Relaxed surfaces of Cs4BaI6 (R-3c)

Miller indices refer to the conventional cell with roughly a = 14.9 Å, c = 18.6 Å. A slab's termination, or an adsorbate's site, needn't be the most stable one. Unless it was free, the lattice is the bulk crystal's, which may come from another functional.

A (11-20) slab (4 Ba, 16 Cs and 24 I atoms), relaxed in r2SCAN:
44
Lattice="10.6714 0 0 0.2496 15.1776 0 0 0 29.5707" pbc="T T F"
I 0.971 9.512 8.303
I 4.739 13.255 8.303
Cs 1.584 0.9 8.483
Cs 3.877 6.689 8.483
I 4.726 2.984 9.345
I 0.735 4.604 9.345
Cs 8.191 11.383 9.394
I 7.309 7.613 10.03
I 9.073 15.153 10.03
Ba 5.488 0.009 10.903
Cs 8.066 3.794 10.919
Ba 10.644 7.58 10.903
Cs 2.855 11.383 11.079
I 3.213 7.681 12.124
I 2.497 15.086 12.124
I 10.146 10.438 12.757
I 6.235 12.329 12.757
Cs 2.73 3.794 12.92
I 6.263 1.854 13.701
I 9.869 5.735 13.701
Cs 6.747 8.481 13.905
Cs 9.635 14.285 13.905
Cs 1.411 8.481 15.666
Cs 4.299 14.285 15.666
I 0.928 1.854 15.869
I 4.533 5.735 15.869
Cs 8.066 3.794 16.65
I 4.81 10.438 16.813
I 0.9 12.329 16.813
I 8.549 7.681 17.447
I 7.832 15.086 17.447
Cs 8.191 11.383 18.491
Ba 0.153 0.009 18.667
Cs 2.73 3.794 18.652
Ba 5.308 7.58 18.667
I 1.973 7.613 19.541
I 3.737 15.153 19.541
I 10.062 2.984 20.225
I 6.07 4.604 20.225
Cs 2.855 11.383 20.177
Cs 6.919 0.9 21.088
Cs 9.213 6.689 21.088
I 6.307 9.512 21.268
I 10.075 13.255 21.268

A (01-12) slab (4 Ba, 16 Cs and 24 I atoms), relaxed in r2SCAN with the first 16 atoms held:
44
Lattice="10.6714 0 0 0 15.0032 0 0 0 31.5576" pbc="T T F"
Cs 3.817 10.346 12.901
Cs 9.153 12.159 12.901
I 4.385 2.75 13.844
I 9.721 4.751 13.844
I 0.476 9.237 14.871
I 5.812 13.268 14.871
Cs 2.481 0 15.779
Cs 7.816 1.812 15.779
Cs 2.481 5.689 15.779
Cs 7.816 7.502 15.779
I 4.485 9.237 16.687
I 9.821 13.268 16.687
I 0.576 2.75 17.713
I 5.912 4.751 17.713
Cs 1.144 10.346 18.656
Cs 6.48 12.159 18.656
Cs 7.867 0.188 8.318
Cs 2.532 7.314 8.318
I 4.709 2.111 9.171
I 10.045 5.391 9.171
I 0.915 10.137 10.061
I 6.25 12.368 10.061
Cs 1.34 2.824 11.366
Cs 6.675 4.678 11.366
I 8.436 1.054 11.877
I 3.1 6.447 11.877
Ba 10.462 7.54 11.915
Ba 5.126 14.965 11.915
I 7.221 8.502 12.163
I 1.886 14.003 12.163
I 8.331 8.546 19.36
I 2.995 13.958 19.36
I 7.133 0.991 19.651
I 1.797 6.511 19.651
Ba 5.021 7.506 19.655
Ba 10.357 14.998 19.655
Cs 3.744 2.946 20.318
Cs 9.08 4.556 20.318
I 4.495 10.343 21.601
I 9.831 12.162 21.601
I 0.762 1.714 22.408
I 6.098 5.788 22.408
Cs 7.835 9.187 22.976
Cs 2.499 13.318 22.976

A (21-31) slab (6 Ba, 24 Cs and 36 I atoms), relaxed in r2SCAN with the first 44 atoms held:
66
Lattice="10.6714 0 0 0.3743 23.9704 0 0 0 34.4374" pbc="T T F"
Cs 8.316 15.671 12.572
I 7.78 19.494 12.763
I 4.635 1.607 12.94
Cs 8.44 23.446 13.225
Cs 1.519 4.273 13.719
Cs 9.527 10.307 13.799
Ba 0.374 19.275 13.759
Cs 2.98 15.104 14.293
I 6.411 12.973 14.578
I 3.64 19.057 14.756
Cs 3.105 22.879 14.947
I 8.726 2.929 15.203
I 4.859 5.797 15.389
Cs 4.192 9.739 15.52
I 10.22 16.648 15.789
I 0.851 7.522 15.957
Ba 5.46 2.512 16.134
I 10.445 21.474 16.311
I 1.075 12.347 16.479
Cs 7.104 19.256 16.748
I 6.436 23.198 16.879
I 2.195 2.096 17.065
Cs 8.191 6.116 17.322
I 7.655 9.939 17.513
I 4.884 16.022 17.69
Cs 8.316 13.891 17.975
Cs 9.402 0.751 18.549
Ba 0.25 9.72 18.509
Cs 1.768 18.688 18.469
Cs 2.855 5.549 19.043
I 6.286 3.418 19.328
I 3.515 9.501 19.505
Cs 2.98 13.324 19.696
I 8.976 17.344 19.953
I 5.109 20.212 20.139
Cs 4.067 0.184 20.27
I 10.095 7.093 20.539
I 1.1 21.937 20.707
Ba 5.71 16.928 20.884
I 10.32 11.918 21.061
I 0.95 2.792 21.229
Cs 6.979 9.7 21.498
I 6.311 13.643 21.629
I 2.444 16.511 21.815
I 4.418 11.274 8.18
Cs 1.748 13.758 9.349
Cs 3.35 8.399 10.11
I 9.106 12.462 10.608
I 4.977 15.372 10.789
Cs 4.232 19.162 11.029
Ba 5.795 12.049 11.232
I 1.021 16.985 11.293
I 1.253 21.914 11.762
I 6.365 8.794 12.205
I 2.509 11.34 12.333
Cs 8.489 20.531 22.022
I 7.725 0.324 22.112
Cs 8.42 4.096 22.531
Cs 9.567 15.247 23.046
Ba 0.34 0.217 23.442
Cs 3.099 19.928 23.561
I 6.637 17.865 24.026
I 4.019 23.584 24.13
I 10.441 21.382 25.188
I 9.578 2.376 25.68
Cs 7.383 23.626 25.851

A (10-11) slab (2 Ba, 8 Cs and 12 I atoms), relaxed in r2SCAN with the first 8 atoms held:
22
Lattice="10.6714 0 0 -0.1248 10.6707 0 0 0 26.357" pbc="T T F"
I 4.61 4.564 11.64
Cs 7.941 2.699 12.236
Cs 1.269 6.745 12.236
I 9.721 10.06 12.832
Cs 2.605 1.424 13.525
I 8.477 6.036 14.109
I 4.385 8.653 14.255
Ba 5.211 5.397 14.903
Cs 4.01 2.472 8.604
I 7.312 0.763 8.962
I 9.652 7.201 9.094
Ba 10.372 10.421 9.56
I 3.002 9.772 10.09
I 0.687 2.982 10.38
Cs 6.498 8.117 11.008
I 6.111 2.127 15.55
I 1.918 5.012 15.726
Cs 7.852 9.392 16.066
I 0.507 0.518 17.047
Cs 9.233 3.81 17.183
Cs 2.735 8.335 17.635
I 6.184 6.488 18.026
